Relaxed surfaces of SiAs2Be2I2 (P-4m2)

Miller indices refer to the conventional cell with roughly a = 3.8 Å, c = 11.1 Å. A slab's termination, or an adsorbate's site, needn't be the most stable one. Unless it was free, the lattice is the bulk crystal's, which may come from another functional.

A (001) slab (2 As, 2 Be, 2 I and 1 Si atoms), relaxed in r2SCAN+rVV10:
7
Lattice="3.7715 0 0 0 3.7715 0 0 0 22.3991" pbc="T T F"
I 0 1.886 7.061
Be 1.886 1.886 8.571
As 1.886 0 9.766
Si 0 0 11.2
As 0 1.886 12.634
Be 1.886 1.886 13.828
I 1.886 0 15.338

A (001) slab (4 As, 4 Be, 4 I and 2 Si atoms), relaxed in r2SCAN+rVV10 with the first 8 atoms held:
14
Lattice="3.7715 0 0 0 3.7715 0 0 0 33.6299" pbc="T T F"
Si 0 0 11.2
As 0 1.886 12.615
Be 1.886 1.886 13.783
I 1.886 0 15.259
I 0 1.886 18.371
Be 1.886 1.886 19.847
As 1.886 0 21.015
Si 0 0 22.43
I 0 1.886 7.061
Be 1.886 1.886 8.571
As 1.886 0 9.766
As 0 1.886 23.864
Be 1.886 1.886 25.059
I 1.886 0 26.569
